Relaxed structures: amorphous Pb50Bi20Ba10Te20 oxide

A learned potential made each cell by melting and quenching, and DFT then relaxed it at 0 K.

A cell of the glass, with its volume free (Ba4Bi8O55Pb21Te9), relaxed in r2SCAN+rVV10:
97
Lattice="12.5226 0 0 0 12.5226 0 0 0 12.5226" pbc="T T T"
O 5.222 4.887 0.051
O 2.553 8.478 0.095
O 6.756 9.79 0.253
Ba 11.19 2.917 0.507
Pb 5.95 7.706 0.484
Ba 5.588 1.956 0.564
O 8.322 2.186 1.215
Bi 2.005 1.933 1.328
O 0.976 3.749 1.279
Pb 8.111 4.519 1.27
Pb 8.688 9.822 1.341
O 0.772 7.47 1.848
O 6.916 12.257 1.935
O 10.21 4.792 2.228
O 3.378 6.031 2.206
O 8.126 7.661 2.242
O 4.235 0.244 2.3
Pb 3.086 8.166 2.373
O 3.601 3.213 2.603
O 10.877 1.447 2.702
Pb 10.394 7.149 2.745
Te 5.469 11.317 2.696
Bi 4.986 4.839 3.081
Bi 8.047 1.433 3.207
O 6.157 2.371 3.251
O 7.161 9.881 3.374
Ba 1.452 4.789 3.617
O 5.663 7.335 3.66
Pb 0.165 9.542 3.691
Te 12.111 0.741 3.912
O 8.543 3.509 3.876
Te 7.301 8.171 4.141
Pb 4.269 1.612 4.171
O 0.686 2.235 4.198
Te 10.268 4.184 4.236
O 10.644 9.062 4.259
O 5.634 11.939 4.475
O 9.901 5.995 4.638
O 0.865 7.497 4.592
O 4.026 5.034 4.937
O 11.098 0.827 5.472
Pb 4.305 7.342 5.675
O 6.206 8.841 5.807
O 3.222 10.52 5.812
O 0.382 10.199 5.906
O 9.914 3.77 6.175
O 0.561 5.353 6.329
Pb 10.245 9.474 6.373
Pb 9.035 1.729 6.55
Te 0.844 7.183 6.454
Pb 5.412 10.779 6.53
O 1.586 0.212 6.567
Pb 6.718 4.353 6.577
Ba 0.042 2.63 6.883
O 8.887 7.704 6.884
Te 1.767 10.918 6.93
O 11.659 7.745 6.982
O 5.588 6.248 7.1
Bi 9.96 6.036 7.604
Pb 3.482 1.181 7.804
O 2.339 3.017 7.868
O 5.151 3.454 7.905
Bi 3.535 4.77 7.924
Pb 6.967 7.651 8.181
O 4.43 8.923 8.185
O 10.468 2.099 8.272
O 7.951 5.321 8.261
O 7.801 2.159 8.434
O 12.391 0.665 9.32
Te 10.527 0.444 9.407
Pb 6.116 1.524 9.599
O 10.055 6.819 9.669
O 2.626 0.922 9.831
Bi 8.914 3.545 9.79
Te 3.78 8.911 9.949
O 3.682 4.671 10.055
Pb 10.986 9.58 10.401
Pb 1.662 2.776 10.459
Bi 5.842 5.205 10.58
O 4.551 10.486 10.568
O 5.008 7.696 10.719
Pb 6.898 10.444 10.676
O 9.868 1.658 10.793
O 6.938 3.246 10.82
Pb 1.145 12.043 10.874
O 10.784 11.748 10.987
O 7.099 0.143 11.234
O 9.258 9.077 11.598
O 7.425 6.636 11.707
Bi 9.538 6.793 11.685
O 9.389 4.498 11.882
O 0.73 1.27 12.14
O 3.189 2.712 12.26
O 12.278 9.248 12.338
Pb 8.919 0.234 12.464
Pb 2.967 5.03 12.502
Te 0.829 7.735 12.509

A cell of the glass, with its volume free (Ba4Bi10O57Pb22Te8), relaxed in r2SCAN+rVV10:
101
Lattice="12.8371 0 0 0 12.8371 0 0 0 12.8371" pbc="T T T"
Bi 4.306 11.812 0.221
O 7.42 1.748 0.514
Te 6.544 3.371 0.807
O 10.731 5.555 0.762
Bi 1.664 1.093 0.943
O 12.343 3.263 0.893
Te 10.492 3.715 0.993
O 3.886 1.302 1.234
O 8.011 4.46 1.237
O 2.613 11.7 1.616
Pb 7.338 6.904 1.764
O 4.742 7.429 1.907
Bi 10.862 7.477 2.294
O 1.958 2.701 2.441
Pb 12.387 10.927 2.508
O 10.493 3.609 2.863
Te 4.959 8.979 2.894
O 6.832 8.976 2.986
Bi 3.885 2.36 3.124
O 12.391 6.589 3.3
O 9.115 6.762 3.282
O 1.201 9.832 3.478
O 0.921 12.641 3.529
Pb 10.217 1.099 3.606
Ba 0.242 4.125 3.604
O 6.561 5.907 3.573
O 11.314 9.16 3.745
Bi 2.675 11.501 3.695
Pb 8.407 4.688 4.099
Pb 4.468 5.902 4.245
O 3.705 0.686 4.345
O 11.29 11.998 4.299
O 4.659 8.22 4.596
Pb 7.079 1.553 4.829
O 11.917 1.887 4.831
Pb 0.338 8.264 4.84
O 2.57 3.846 5.356
Ba 7.5 7.928 5.531
Pb 10.355 10.264 5.51
Bi -0.001 0.093 5.562
O 9.175 1.513 5.598
Pb 5.669 11.23 5.811
O 6.134 3.378 5.897
Pb 10.768 3.406 6.226
O 8.407 5.551 6.234
O 0.042 4.686 6.321
O 12.43 10.181 6.333
O 5.475 6.089 6.392
O 10.21 7.73 6.359
O 6.523 0.333 6.463
Ba 4.056 1.435 6.977
Te 1.674 4.053 6.977
O 1.213 2.196 7.128
O 11.099 12.366 7.109
Te 6.168 4.604 7.339
O 6.94 9.999 7.25
Te 9.864 6.277 7.475
O 4.442 11.638 7.579
Pb 9.33 0.643 7.816
Pb 4.405 7.98 7.813
O 4.576 3.949 8.099
O 10.665 2.442 8.176
O 2.581 6.635 8.276
O 1.004 12.246 8.347
O 8.396 7.124 8.365
Bi 12.169 10.985 8.365
Pb 0.636 7.763 8.454
O 11.136 7.169 8.975
Bi 6.334 11.076 8.985
Pb 9.345 9.044 9.193
Pb 0.748 1.464 9.26
O 2.99 1.402 9.374
O 5.244 6.699 9.484
O 4.84 9.662 9.53
Pb 3.042 11.502 9.546
Pb 3.472 5.44 9.88
O 1.596 9.605 9.887
O 10.91 12.517 9.894
O 9.686 4.932 10.237
Pb 10.701 3.017 10.382
O 7.528 9.801 10.383
O 12.405 4.42 10.681
Ba 7.455 5.98 10.658
O 0.571 7.358 10.726
Bi 11.132 6.406 11.013
Pb 7.404 1.158 11.159
Bi 3.83 1.869 11.243
O 3.155 7.515 11.246
O 9.274 7.862 11.169
O 5.446 0.151 11.295
Pb 5.153 8.56 11.419
Te 1.725 8.702 11.552
O 10.693 10.367 11.731
Te 10.682 12.233 11.72
O 6.301 3.851 11.864
O 8.816 12.33 11.896
O 2.828 0.065 11.982
O 3.513 10.044 12.029
O 1.85 2.523 12.091
Pb 0.946 4.514 12.421
Pb 8.554 9.612 12.354

A cell of the glass, with its volume free (Ba5Bi8O57Pb22Te9), relaxed in r2SCAN+rVV10:
101
Lattice="12.6263 0 0 0 12.6263 0 0 0 12.6263" pbc="T T T"
Ba 12.015 1.8 0.118
Bi 9.381 7.745 0.083
O 4.713 9.823 0.228
O 1.626 3.422 0.431
O 7.081 11.08 0.423
O 7.091 8.227 0.542
O 9.27 1.803 0.757
Bi 9.213 3.892 0.926
O 4.109 0.289 1.368
O 9.866 9.068 1.586
Pb 2.035 12.159 1.587
O 4.567 3.552 1.932
O 12.375 5.524 1.852
Bi 5.359 11.358 2.116
O 11.618 0.353 2.29
O 6.584 0.671 2.261
O 2.124 7.342 2.282
Pb 12.416 7.582 2.431
Pb 1.452 4.219 2.534
Pb 6.06 5.065 2.466
O 12.345 2.78 2.646
O 2.989 10.626 2.756
Pb 8.652 1.062 2.946
Te 3.747 8.048 2.868
Bi 11.293 10.797 2.977
O 9.247 11.534 2.955
Pb 8.327 9.469 3.203
Pb 4.914 1.86 3.425
O 1.567 0.747 3.475
O 4.477 6.41 3.478
Te 12.384 1.198 3.824
O 6.613 3.446 4.047
Pb 11.002 4.765 4.426
O 11.798 6.846 4.414
O 10.218 9.569 4.423
O 4.856 11.835 4.475
O 3.321 8.596 4.64
O 11.955 11.927 4.661
Pb 2.78 10.809 4.993
O 7.216 0.756 5.281
Pb 1.775 6.318 5.412
Pb 5.904 8.599 5.421
O 0.305 4.31 5.454
O 7.217 10.689 5.627
O 8.547 7.483 5.654
Pb 2.022 2.798 5.912
Bi 7.449 2.803 5.867
Pb 10.85 7.999 6.037
Ba 9.584 11.828 6.012
Te 5.884 11.934 6.098
O 2.85 4.708 6.556
O 10.452 5.598 6.596
O 4.801 10.243 6.619
O 5.745 2.931 7.022
Te 8.007 6.49 7.158
O 0.473 6.854 7.263
O 6.349 7.444 7.324
O 10.578 1.086 7.538
Bi 12.12 4.9 7.73
O 1.138 2.077 7.849
O 3.324 7.677 7.936
O 7.521 12.522 8.046
Pb 4.163 5.255 8.184
O 9.594 10.669 8.374
Pb 0.329 0.117 8.534
O 8.897 7.346 8.534
Bi 5.212 1.64 8.711
O 10.239 3.552 8.77
Pb 4.791 9.131 8.771
Bi 1.589 7.439 9.045
Te 9.987 1.715 9.171
O 3.797 3.125 9.225
Te 7.963 11.091 9.166
O 2.028 5.425 9.333
Ba 10.895 8.74 9.529
O 11.565 6.035 9.601
O 2.928 10.43 9.558
Pb 1.721 3.02 9.774
O 2.081 0.472 10.138
O 11.617 1.327 10.059
O 6.511 2.531 10.077
Pb 9.645 5.206 10.162
O 4.869 12.38 10.54
O 8.606 12.141 10.595
Pb 6.386 4.682 10.709
O 5.063 7.588 10.847
Te 3.156 11.716 10.893
O 11.865 10.671 11.169
O 9.065 9.311 11.343
O 2.293 7.375 11.534
O 4.213 5.136 11.846
Ba 0.307 5.536 11.894
O 10.585 4.064 11.967
O 11.568 7.824 12.098
Te 6.412 9.591 12.054
Ba 6.905 1.04 12.196
Te 3.994 7 12.236
Pb 9.916 11.192 12.285
Pb 0.498 9.404 12.354
Pb 3.72 2.949 12.619
O 7.344 3.969 12.594

A cell of the glass, with its volume free (Ba4Bi8O55Pb21Te9), relaxed in r2SCAN+rVV10:
97
Lattice="12.3721 0 0 0 12.3721 0 0 0 12.3721" pbc="T T T"
O 5.723 5.585 0.034
Pb 3.76 1.828 0.104
Pb 9.963 11.36 0.175
Ba 7.401 3.353 0.345
Te 12.313 8.702 0.356
O 9.401 1.788 0.872
Pb 3.743 5.947 1.225
O 11.97 11.384 1.171
O 2.077 1.04 1.3
O 8.876 7.082 1.385
O 5.51 7.876 1.414
O 10.784 4.192 1.454
O 8.204 9.875 1.81
Pb 5.975 10.129 1.778
Te 10.771 2.366 2.008
O 3.953 3.766 1.985
O 6.022 1.802 2.056
Pb 0.174 5.458 2.428
Te 9.417 8.541 2.46
O 6.577 4.388 2.922
Te 5.255 3.101 3.172
O 9.485 2.666 3.403
O 11.114 6.738 3.41
Pb 7.911 0.487 3.48
Ba 8.994 5.304 3.605
O 4.098 6.345 3.786
Ba 0.05 11.473 3.83
O 12.188 3.743 3.894
Pb 4.107 0.024 4.001
Te 5.86 7.007 4
O 8.482 8.04 3.99
O 5.42 8.858 4.117
O 0.627 8.99 4.248
Bi 2.759 8.834 4.264
Bi 1.6 3.033 4.661
O 6.23 11.769 4.672
O 2.814 10.855 4.886
O 0.885 1.132 5.044
O 9.807 12.235 5.007
O 7.338 2.007 5.11
Pb 11.616 7.768 5.362
Pb 9.432 2.464 5.74
Pb 6.95 9.752 5.685
O 6.007 6.775 5.881
Pb 6.344 4.181 6.038
O 0.708 6.163 5.988
O 4.056 0.741 6.12
O 8.456 4.545 6.059
Pb 2.914 5.935 6.244
O 3.019 8.135 6.226
O 11.874 11.347 6.58
O 1.059 3.313 6.724
Te 9.978 11.151 6.69
Pb 6.218 0.494 6.788
Bi 12.343 1.286 7.079
O 5.411 10.656 7.175
Pb 11.87 4.829 7.312
Bi 3.285 11.403 7.312
O 9.662 0.216 7.86
O 1.67 0.574 8.052
O 7.628 8.578 8.105
Ba 4.9 8.273 8.247
O 6.189 3.583 8.264
O 10.489 9.827 8.339
Bi 8.151 6.534 8.424
Pb 3.053 2.275 8.593
O 3.249 6.093 8.716
O 4.336 0.433 8.764
Te 7.646 2.748 9.149
Pb 0.12 10.409 9.097
O 11.887 2.55 9.232
O 0.604 5.324 9.265
O 6.326 6.451 9.452
O 3.902 10.207 9.742
Pb 8.823 9.54 9.759
Te 1.911 6.463 10.013
O 9.314 7.367 10.026
Pb 10.33 1.217 10.175
O 8.22 4.21 10.165
Pb 4.979 4.857 10.164
Bi 5.454 11.643 10.197
O 6.679 1.914 10.512
O 11.387 11.705 10.549
O 2.125 2.147 10.718
Bi 0.451 3.398 10.982
O 4.393 7.531 11.167
O 0.787 9.278 11.176
O 2.462 5.216 11.28
Pb 9.928 6.185 11.832
Pb 3.44 9.728 11.831
O 5.878 9.648 11.874
O 4.248 12.047 11.858
Te 6.124 7.562 11.97
O 11.92 1.689 12.051
Bi 0.942 0.051 12.16
O 12.103 6.87 12.27
O 10.528 9.092 12.272

A cell of the glass, with its volume free (Ba4Bi10O57Pb22Te8), relaxed in r2SCAN+rVV10:
101
Lattice="12.8608 0 0 0 12.8608 0 0 0 12.8608" pbc="T T T"
Pb 8.148 8.148 0.047
O 12.471 2.368 0.233
Pb 5.147 10.164 0.196
O 6.372 12.089 0.32
O 3.199 5.446 0.387
Te 3.934 1.007 0.573
O 2.305 2.099 0.815
Te 8.199 12.16 0.792
Pb 1.284 6.647 1.111
O 2.59 8.634 1.086
O 8.812 10.394 1.08
O 11.119 5.608 1.393
O 6.524 8.799 1.471
O 0.465 0.123 1.585
Te 0.615 1.993 1.885
O 12.819 9.29 1.9
O 0.898 3.906 2.054
Te 1.699 9.974 2.098
O 4.235 10.751 2.143
Pb 3.281 4.208 2.241
Pb 11.008 7.761 2.368
O 11.793 1.98 2.801
O 7.499 11.91 2.789
Ba 4.547 8.051 2.989
O 2.627 6.212 3.062
Pb 11.33 12.584 3.065
O 12.784 6.719 3.178
Pb 7.831 9.77 3.174
Pb 5.296 12.245 3.344
Bi 11.805 4.746 3.374
O 1.659 1.777 3.456
O 2.13 9.232 3.78
Te 8.536 1.892 3.902
O 9.336 3.562 4.185
O 10.365 6.271 4.232
O 5.996 6.176 4.42
Pb 1.811 12.652 4.494
O 9.787 0.756 4.694
Pb 1.509 7.094 4.747
O 5.81 10.394 4.665
O 12.491 12.701 4.917
O 7.325 1.854 5.324
Bi 8.782 5.497 5.363
O 0.14 5.015 5.476
Pb 12.719 2.255 5.554
O 4.115 7.743 5.744
Te 4.961 6.073 5.957
Bi 3.966 10.344 5.951
O 1.841 1.218 6.19
O 4.313 12.521 6.295
Bi 4.02 1.79 6.548
O 9.115 7.48 6.471
Bi 7.11 8.756 6.571
Bi 11.755 6.19 6.675
O 10.218 4.768 6.775
O 8.691 10.341 6.852
Ba 6.91 12.316 6.86
Ba 10.652 12.396 6.931
O 6.255 6.547 7.222
Pb 7.731 2.838 7.473
O 5.423 10.023 7.451
O 11.943 1.583 7.622
O 5.922 1.698 7.73
O 2.485 10.443 7.898
Bi 9.952 8.743 7.953
O 12.543 10.904 8.116
O 8.766 1.035 8.274
Pb 1.937 4.476 8.348
O 12.681 5.425 8.427
O 3.359 1.959 8.538
Ba 1.324 0.376 8.644
Te 0.949 9.636 8.613
O 7.868 8.518 8.656
Bi 11.46 3.086 9.063
Pb 8.111 6.177 9.176
O 0.702 2.935 9.433
O 10.213 7.053 9.385
O 6.478 11.583 9.539
Pb 4.677 10.174 9.606
Pb 5.013 1.16 9.918
Bi 8.156 10.55 10.185
O 3.54 12.136 10.222
O 1.985 5.559 10.293
O 7.591 3.623 10.357
Pb 12.345 6.589 10.365
O 1.237 10.111 10.395
Pb 8.622 1.307 10.505
O 10.892 1.622 10.58
O 5.059 4.806 10.605
O 0.924 0.31 11.246
O 11.982 4.6 11.253
Pb 3.698 6.474 11.334
O 7.058 9.346 11.46
Pb 1.328 3.566 11.587
O 7.368 6.129 11.568
Te 6.533 4.422 11.678
O 8.762 11.96 11.742
Bi 2.228 11.67 11.818
O 4.573 2.182 12.12
Pb 11.815 0.298 12.22
Pb 10.65 3.951 12.851

A cell of the glass, with its volume free (Ba5Bi8O57Pb22Te9), relaxed in r2SCAN+rVV10:
101
Lattice="12.5344 0 0 0 12.5344 0 0 0 12.5344" pbc="T T T"
O 1.291 8.991 0.107
Pb 4.324 6.635 0.179
O 8.654 0.384 0.311
O 9.3 4.307 0.493
Pb 10.411 9.166 0.469
Pb 3.935 10.97 0.678
O 11.274 11.142 0.856
O 12.109 4.102 1.056
O 2.339 6.598 1.348
O 3.832 8.778 1.399
O 8.539 10.125 1.465
Pb 10.243 2.572 1.634
O 4.316 3.949 1.585
Pb 7.548 5.353 1.58
O 5.969 10.732 1.701
Te 7.128 8.909 1.824
O 8.55 7.501 1.929
Te 1.996 8.402 1.916
Pb 0.387 11.922 2.074
Bi 5.39 2.229 2.187
O 2.03 10.308 2.339
O 0.158 8.21 2.37
O 7.34 2.92 2.592
Pb 0.937 4.001 2.809
Ba 8.036 12.343 2.874
Te 10.645 6.25 3.108
O 12.426 2.109 3.43
O 9.19 5.083 3.413
Ba 3.992 5.65 3.695
O 2.468 8.036 3.732
O 6.97 9.155 3.679
O 6.505 5.622 3.908
O 12.181 10.945 3.904
O 11.902 5.105 3.973
Ba 4.37 10.187 4.077
O 6.019 0.179 4.434
O 3.321 0.599 4.444
O 5.091 2.835 4.359
O 9.944 0.564 4.55
Pb 7.465 3.822 4.632
O 10.562 7.426 4.57
Pb 0.299 8.831 4.599
Bi 10.958 2.392 4.909
Pb 7.056 7.388 5.237
O 4.92 7.833 5.29
Pb 10.296 10.998 5.324
Bi 1.007 0.009 5.38
Te 4.788 1.203 5.405
O 2.393 10.115 6.044
O 3.453 5.101 6.119
O 12.236 1.504 6.369
Pb 3.135 7.562 6.531
O 12.19 11.233 6.557
Bi 10.301 6.4 6.75
O 4.583 11.489 6.841
Te 2.008 4.311 7.149
Pb 6.51 10.309 7.166
O 2.088 0.034 7.275
Bi 8.636 1.413 7.403
O 7.082 12.471 7.393
O 3.182 2.856 7.539
O 12.232 6.275 7.457
O 10.33 8.336 7.547
O 9.762 11.977 7.565
Te 3.013 10.816 7.67
O 6.896 6.675 8.106
Pb 0.019 8.524 8.095
O 4.121 9.029 8.063
Bi 11.715 12.375 8.338
O 6.961 2.387 8.503
O 2.598 5.539 8.511
Pb 11.237 3.665 8.576
Ba 5.217 4.458 8.618
O 0.965 3.428 8.889
O 9.443 5.593 8.878
Pb 9.32 10.012 8.934
O 10.016 1.719 9.043
Bi 5.841 0.536 9.052
Pb 2.247 1.604 9.181
O 11.44 10.445 9.309
O 6.175 10.681 9.325
Te 8.007 6.576 9.602
Pb 5.243 8.805 10.006
O 4.275 2.422 10.175
O 0.479 7.64 10.254
O 7.461 0.408 10.362
O 7.126 5.203 10.495
Pb 1.522 5.481 10.476
O 11.22 3.79 10.801
Te 1.878 8.922 10.841
O 3.009 7.381 10.925
Ba 8.272 2.807 10.978
O 3.723 9.939 11.207
O 3.911 4.786 11.325
O 9.238 10.488 11.291
Pb 10.6 12.411 11.712
Bi 7.421 11.453 11.879
Pb 0.02 2.472 12.015
Te 4.043 3.023 11.996
Pb 10.911 5.526 12.158
O 5.852 2.625 12.378
